Relaxed surfaces of Si4N5 (R-3)

Miller indices refer to the conventional cell with roughly a = 27.2 Å, c = 2.9 Å. A slab's termination, or an adsorbate's site, needn't be the most stable one. Unless it was free, the lattice is the bulk crystal's, which may come from another functional.

A (7-3-41) slab (150 N and 120 Si atoms), relaxed in r2SCAN:
270
Lattice="15.7805 0 0 -7.269 16.9889 0 0 0 25.1925" pbc="T T F"
Si -1.768 14.94 6.695
Si 3.712 8.451 6.836
N 2.261 4.819 6.94
N 6.632 2.47 7.061
N -4.838 12.033 7.09
Si -1.992 10.054 7.251
Si 0.645 15.872 7.346
N 11.345 0.636 7.445
Si 3.682 5.38 7.422
Si -3.403 12.593 7.505
Si 5.08 2.556 7.561
Si 12.917 0.597 7.698
N 4.26 6.951 7.72
N 3.75 14.846 7.744
N -1.057 16.175 7.748
N 1.366 2.145 7.814
N 0.529 7.314 7.82
N -2.884 14.16 7.81
N 8.562 14.441 7.806
N 11.323 7.088 7.892
Si 6.991 14.705 7.947
N -5.055 16.375 7.938
Si -0.293 2.448 8.032
N 4.68 4.153 8.019
N 9.838 9.515 8.01
Si 8.191 9.768 7.967
N 3.804 11.917 7.963
N 4.24 1.239 8.122
N 13.865 1.998 8.116
Si -1.049 7.371 8.119
N 8.266 11.437 8.084
Si 7.584 3.163 8.191
Si 1.628 3.906 8.178
N 6.86 8.873 8.198
N 2.734 9.183 8.15
Si 10.014 11.305 8.226
N -2.268 11.512 8.186
N 11.571 4.295 8.331
Si 3.363 16.331 8.339
N 6.556 16.315 8.327
Si 2.491 0.893 8.439
N -0.09 4.062 8.364
N 6.085 13.364 8.414
N -1.575 8.96 8.532
Si 4.267 13.473 8.474
N -1.965 6.058 8.577
N 1.577 16.681 8.567
N 9.003 2.493 8.698
Si 12.041 5.826 8.74
Si 10.904 8.389 8.691
Si 3.022 10.769 8.738
Si -6.097 15.342 8.679
Si 1.546 8.069 8.891
Si 5.392 0.067 8.952
Si 10.465 3.446 9.2
Si 7.264 12.331 9.168
N 7.007 4.207 9.402
Si -0.973 4.967 9.491
Si 4.204 7.098 9.495
Si 6.057 9.544 9.458
Si -3.353 14.477 9.468
Si 8.328 0.99 9.564
Si 5.3 4.283 9.642
N -5.06 14.184 9.598
N 2.525 6.901 9.715
Si 13.151 2.432 9.761
N 2.26 4.086 9.833
N 6.564 0.974 9.935
Si -2.361 11.624 9.942
N 11.465 2.258 9.991
N 10.304 11.421 9.952
N -2.747 16.004 10.031
N -6.977 16.322 9.994
Si 7.103 16.527 9.998
N 0.775 8.995 10.146
Si -0.928 9.157 10.149
N 6.416 11.048 10.122
N 3.872 16.536 10.088
N 2.369 1.256 10.188
N 4.892 8.587 10.174
N 11.49 8.87 10.231
N 3.89 13.729 10.235
N 9.699 4.608 10.347
N 4.971 5.809 10.325
N 13.844 3.877 10.411
N 2.681 11.009 10.392
N 8.212 13.153 10.389
N -2.431 13.289 10.439
N 4.694 2.926 10.533
N 13.957 1.117 10.641
Si 1.842 5.592 10.608
N 0.11 5.77 10.61
N 11.908 6.174 10.553
Si 9.924 12.982 10.552
Si -4.209 10.53 10.713
N -1.126 10.755 10.746
Si 2.947 2.767 10.759
Si 8.07 4.392 10.787
N 6.294 15.215 10.82
Si 10.795 0.989 10.935
Si 4.52 15.185 10.888
N -1.688 7.885 11.04
Si 1.359 0.143 11.067
N 9.07 1.222 11.111
Si 12.37 7.666 11.193
Si 3.588 12.343 11.159
Si 5.691 1.714 11.322
Si 1.794 9.807 11.284
Si 10.794 5.272 11.466
Si 5.627 11.551 11.632
Si 7.351 14.054 11.574
Si -3.156 16.179 11.717
N 7.338 5.653 11.794
Si -0.68 6.702 11.844
Si 5.613 5.878 11.948
Si 4.545 8.759 11.899
N -4.879 15.964 11.877
Si 8.333 2.525 12.041
N 2.837 8.639 12.012
Si 13.456 4.135 12.085
N 2.454 5.779 12.224
N -5.405 13.107 12.233
Si -2.291 13.362 12.193
N 4.642 0.714 12.28
N 0.495 1.084 12.278
Si 14.548 1.29 12.263
N 11.73 4.042 12.315
N 2.576 3.011 12.443
Si -0.692 10.901 12.411
N 11.41 1.215 12.542
N -4.08 10.602 12.471
N 1.002 10.674 12.536
N 6.486 12.836 12.472
N 6.702 2.314 12.575
N 9.966 6.31 12.618
N 5.287 10.158 12.599
N 4.112 15.455 12.594
N -1.688 5.612 12.749
N 5.258 7.409 12.651
N 2.913 12.776 12.72
N 8.397 14.938 12.656
N -2.301 15.01 12.722
Si -5.689 14.711 12.781
N 4.938 4.581 12.877
Si 2.12 7.334 12.929
N 0.393 7.539 12.915
N 12.026 7.91 12.912
N 14.214 2.845 12.968
Si -4.09 12.25 13
N -0.977 12.505 12.96
Si 3.212 4.489 13.108
Si 11.055 2.746 13.245
Si 8.335 6.098 13.151
N 6.562 16.973 13.18
Si 1.568 1.922 13.348
N -1.503 9.649 13.315
Si 4.854 16.853 13.293
N 9.33 2.97 13.398
Si -3.226 9.434 13.475
Si 2.048 11.558 13.618
Si 3.772 14.062 13.56
Si 5.874 3.352 13.727
Si 10.977 6.91 13.87
Si 7.605 15.805 13.909
Si 4.298 0.957 14
Si 5.811 13.269 14.033
N 7.598 7.401 14.082
Si -0.471 8.48 14.126
N 2.575 0.738 14.152
Si 5.873 7.635 14.258
Si 4.879 10.428 14.304
Si 8.598 4.232 14.405
Si -2.059 5.857 14.434
N 3.105 10.397 14.373
N -5.256 14.858 14.446
Si -2.172 15.083 14.48
N 4.76 2.449 14.639
N 0.778 2.854 14.582
Si -0.954 3.032 14.585
N 2.711 7.506 14.551
Si -0.525 12.63 14.641
N 11.974 5.698 14.66
N 6.969 4.016 14.846
N 2.824 4.747 14.781
N -3.951 12.324 14.753
N 1.187 12.46 14.803
N 6.718 14.603 14.8
N 11.697 2.814 14.867
N 11.776 0.037 15.019
N -1.482 7.368 15.004
N 5.509 11.884 14.958
Si -5.454 16.455 15.043
N 8.624 16.618 15.047
N -2.091 16.743 14.961
N 5.527 9.076 15.104
N 2.983 14.564 15.071
N 5.203 6.366 15.202
Si 2.296 9.086 15.194
N 0.595 9.29 15.199
N -3.635 9.609 15.161
Si -4.02 13.989 15.25
N -0.905 14.191 15.24
N 10.104 7.65 15.258
N -1.373 4.537 15.359
Si 3.517 6.191 15.431
N 14.143 1.722 15.478
Si 11.368 4.34 15.551
Si 8.34 7.634 15.628
N -1.321 11.429 15.595
Si 12.464 1.525 15.697
Si 1.861 3.657 15.701
Si -3.029 11.135 15.725
Si 3.342 16.069 15.734
N 9.661 4.417 15.791
Si 6.203 5.177 15.993
Si 2.135 13.282 16.025
Si 11.276 8.557 16.241
Si 15.122 0.555 16.301
Si 5.764 0.234 16.502
Si 4.627 2.798 16.452
N 7.665 6.131 16.495
Si -0.285 10.27 16.513
Si 6.377 14.843 16.454
N 2.853 2.566 16.616
N 7.822 8.932 16.625
Si 5.132 12.139 16.718
N -4.807 16.653 16.66
N 0.977 4.562 16.829
Si -1.604 7.73 16.753
N 3.314 12.248 16.778
N 5.097 4.329 16.861
N 2.843 9.297 16.865
Si 6.036 9.282 16.854
Si -0.74 4.718 17.015
Si 9.084 5.461 17.001
N -4.114 14.1 17.007
Si -0.615 14.307 16.966
N 6.665 16.429 17.042
N 2.539 16.74 16.994
Si 1.936 1.252 17.073
N 2.803 6.626 17.077
N 12.428 7.384 17.071
N 1.133 14.175 17.109
N 11.988 4.47 17.174
Si 1.18 6.176 17.161
Si 2.408 10.907 17.246
N 5.595 13.695 17.23
Si 1.208 15.844 17.226
N -0.439 16.098 17.183
N 5.345 1.536 17.3
N -1.326 9.237 17.254
N 0.359 1.309 17.373
N -0.479 6.478 17.379
N 10.456 9.438 17.444
N 5.649 10.767 17.448
N 0.837 11.171 17.387
N -3.497 11.453 17.382
N 12.408 1.673 17.472
Si 3.751 8.027 17.494
Si 11.588 6.068 17.632
N 5.323 7.988 17.748
Si -2.978 13.019 17.687
Si 12.986 3.244 17.77
Si 8.754 9.741 17.846
Si -4.389 15.559 17.941
N 10.036 6.154 18.132
N -1.543 13.579 18.103
N -1.374 3.804 18.253
Si 12.956 0.173 18.356
Si 11.167 10.672 18.498

A (05-51) slab (150 N and 120 Si atoms), relaxed in r2SCAN:
270
Lattice="16.4752 0 0 -6.1124 15.2994 0 0 0 26.1411" pbc="T T F"
N 2.112 7.641 6.906
N 12.431 5.237 7.003
Si 0.815 12.725 7.021
N 1.986 0.643 7.341
N -1.507 6.658 7.328
N 6.95 3.452 7.395
Si 7.113 10.834 7.52
N 11.182 1.154 7.61
N 4.814 1.703 7.64
Si 11.012 4.814 7.608
N 5.038 7.558 7.592
Si 6.718 7.708 7.614
N -1.427 9.635 7.632
N 4.322 4.705 7.815
Si 3.462 8.262 7.808
Si 13.741 5.703 7.896
N 7.582 6.39 7.873
N 7.555 9.174 7.931
Si 0.577 0.862 8.045
Si 5.351 3.358 8.006
Si 1.895 6.393 7.97
Si -3.842 11.055 8.019
Si 12.497 0.419 8.141
Si -1.313 8.089 8.072
N 0.737 11.299 8.105
Si 5.748 0.232 8.223
Si 3.35 1.022 8.237
N 0.586 13.944 8.248
Si 7.822 2.438 8.272
Si 10.895 2.607 8.397
Si -0.273 4.011 8.401
N 14.552 4.075 8.371
N 8.239 11.884 8.377
N 11.128 11.889 8.424
N 13.964 1.245 8.496
Si -1.013 10.947 8.54
N 10.007 14.809 8.531
Si 4.665 6.086 8.622
N 3.55 9.814 8.621
N -2.446 12.074 8.574
N -1.887 14.872 8.645
N 0.367 2.473 8.712
N 5.84 11.418 8.686
N 6.972 14.229 8.698
N 0.828 5.281 8.766
N 7.071 1.095 8.944
N 10.288 5.813 8.856
N 9.327 2.615 9.092
N 3.096 6.941 9.122
Si 1.981 10.57 9.113
Si 8.549 6.064 9.182
Si 10.982 13.451 9.205
Si 8.436 15.082 9.216
Si 13.857 2.749 9.321
Si 9.572 11.42 9.311
Si 6.905 12.596 9.314
N 13.186 6.406 9.482
Si -2.52 13.562 9.514
Si 4.978 10.286 9.634
N 12.162 2.969 9.659
Si 7.798 8.936 9.683
N 2.964 1.915 9.757
N -0.969 7.917 9.784
N 5.423 3.376 9.892
Si 1.112 13.304 9.864
N 1.452 9.135 9.99
N -4.12 14.08 9.976
N 7.928 4.716 10.135
Si 11.579 6.088 10.053
N 6.075 8.959 10.107
N 2.344 12.005 10.071
Si 1.371 2.316 10.208
N 5.494 6.182 10.151
N 8.528 7.479 10.258
N 8.886 10.16 10.348
N -0.837 10.747 10.276
N 9.931 12.725 10.346
Si 2.452 7.788 10.505
Si 6.974 0.927 10.625
Si 8.874 3.341 10.589
Si 6.252 4.68 10.616
Si 0.653 5.315 10.599
Si -1.996 6.795 10.552
Si -0.175 9.204 10.601
Si 4.346 2.353 10.733
N 14.779 2.628 10.826
N -1.049 5.34 10.937
N 1.588 14.68 10.896
N 8.32 15.194 10.926
N 0.594 0.972 11.033
Si 11.788 4.058 10.984
N 5.283 0.908 11.112
N 1.31 3.788 11.125
Si 5.446 7.644 11.071
Si -0.529 12.261 11.071
N 6.889 12.715 11.082
N -1.78 13.466 11.104
N 4.668 11.084 11.177
N 1.485 6.615 11.329
N 7.846 2.211 11.39
N 11.129 7.183 11.35
Si 15.396 1.179 11.536
N 3.818 8.177 11.461
Si -4.474 14.895 11.496
N 10.221 3.698 11.624
Si 3.114 11.708 11.589
Si 9.428 7.311 11.73
Si 14.734 4.011 11.865
Si 7.937 13.818 11.928
N -2.498 7.603 12.019
Si 9.927 12.835 12.029
Si -1.627 14.945 12.028
Si 8.751 10.134 12.106
Si 6.021 11.574 12.132
N 3.812 3.137 12.234
N 13.045 4.166 12.239
N -0.13 9.107 12.313
N 6.198 4.664 12.366
N 2.913 0.23 12.466
N 7.061 10.235 12.55
N 2.366 10.402 12.493
Si 2.056 14.388 12.526
Si 2.18 3.601 12.641
N 8.773 5.955 12.614
Si 12.369 7.292 12.604
N 6.333 7.483 12.567
N 3.268 13.147 12.57
N -5.131 13.683 12.554
N -0.009 11.984 12.703
N 9.341 8.674 12.793
Si 3.329 8.999 12.911
N 9.704 11.345 12.878
Si 9.692 4.532 13.045
Si 0.714 10.436 13.047
Si 7.787 2.114 13.095
Si 7.08 5.976 13.061
Si 1.421 6.574 13.08
Si -1.191 8.018 13.096
Si 5.172 3.552 13.23
N 15.272 1.205 13.263
N -0.84 3.876 13.348
N 8.51 0.566 13.438
Si 12.608 5.258 13.537
N -0.272 6.595 13.527
Si 6.321 8.95 13.5
N 6.135 2.148 13.648
N 1.44 2.315 13.592
N 2.168 5.067 13.574
Si 0.333 13.462 13.615
N 7.52 14.166 13.588
N -0.879 14.703 13.571
N 5.587 12.32 13.675
N 8.631 3.444 13.828
N 2.303 7.887 13.775
N 11.931 8.385 13.903
N 4.689 9.414 13.907
Si 2.48 0.977 14.009
Si -0.25 2.417 14.035
N 10.999 4.948 14.122
Si 4.015 12.905 14.114
Si 8.937 15.015 14.112
Si -5.549 14.032 14.213
Si 10.242 8.54 14.277
Si -0.927 5.24 14.411
N -1.72 8.853 14.517
Si 5.387 0.842 14.552
Si 9.58 11.371 14.605
Si 6.863 12.955 14.646
N 4.682 4.373 14.68
N 13.847 5.367 14.791
N 7.016 5.935 14.812
N 0.655 10.34 14.751
N 3.833 1.467 14.964
N 7.191 8.762 15.016
N 3.218 11.643 15.03
N 4.169 14.384 15.037
Si 9.03 0.29 15.07
Si 3.055 4.906 15.07
N 7.907 11.579 15.108
N -4.501 15.135 15.059
N 9.55 7.21 15.204
Si -3.288 8.493 15.157
N 10.544 12.655 15.215
N 0.8 13.169 15.246
N 10.198 9.922 15.315
Si 4.155 10.197 15.408
Si 8.676 3.346 15.54
Si 7.848 7.236 15.542
Si 2.249 7.871 15.525
Si 1.527 11.623 15.516
Si 6.049 4.762 15.637
Si 10.497 5.756 15.589
Si -0.373 9.209 15.552
N -0.385 2.391 15.793
N 8.932 15.125 15.795
N 9.338 1.804 15.865
N -0.028 5.071 15.884
Si 7.13 10.234 15.933
N 2.426 3.591 16.034
N 3.007 6.369 15.991
N 0.573 7.834 16.006
N 6.157 0.545 16.07
Si 13.397 6.462 16.089
N 7.049 3.415 16.151
N 3.078 9.174 16.249
N 6.508 13.77 16.166
Si 1.277 14.546 16.277
N 9.47 4.633 16.357
N 5.537 10.636 16.384
Si 3.522 2.264 16.508
Si 0.703 3.615 16.458
N -3.661 9.581 16.482
Si 4.909 14.288 16.627
N 11.791 6.145 16.659
Si 15.404 1.13 16.83
Si 11.12 9.802 16.82
Si -4.517 15.253 16.827
Si 10.428 12.768 16.925
Si 7.882 14.399 16.936
Si 6.52 1.981 17.028
N 5.405 5.609 17.019
Si -0.048 6.487 16.959
N -0.826 9.935 17.049
N 1.43 11.455 17.197
N -1.787 6.738 17.285
N 7.673 7.269 17.375
N 8.134 10.078 17.429
N -4.584 13.621 17.443
N 2.661 1.133 17.455
N 4.951 2.736 17.521
Si 3.836 6.464 17.519
N 4.276 12.978 17.496
N 10.947 0.477 17.567
Si 9.514 1.603 17.601
N 11.012 11.305 17.645
N 8.857 13.041 17.61
N 13.848 0.661 17.717
Si 8.774 8.54 17.74
Si -2.394 9.943 17.744
N 0.262 0.667 17.764
N 10.424 8.475 17.77
Si 0.679 10.112 17.869
Si 5.151 11.529 17.904
Si 2.753 12.318 17.918
N 1.802 13.906 17.893
N 7.764 1.251 18.036
Si -3.996 12.132 18
Si 12.343 1.496 18.122
Si 9.814 4.462 18.069
Si 3.15 9.192 18.136
Si 7.924 11.689 18.096
N 0.946 3.376 18.21
Si 6.606 6.157 18.171
Si 11.235 6.848 18.245
Si 5.039 4.288 18.333
N 0.919 6.161 18.268
N 4.179 7.846 18.326
N 9.928 2.916 18.509
Si 1.783 4.842 18.527
N 3.462 4.993 18.549
Si -2.511 7.736 18.533
N 3.687 10.848 18.501
N -2.681 11.396 18.531
Si 1.388 1.717 18.621
N 1.551 9.098 18.746
N 10.008 5.893 18.813
N 6.515 11.908 18.8
N 12.545 7.313 19.138
Si 1.574 15.125 19.121
N 6.389 4.91 19.235
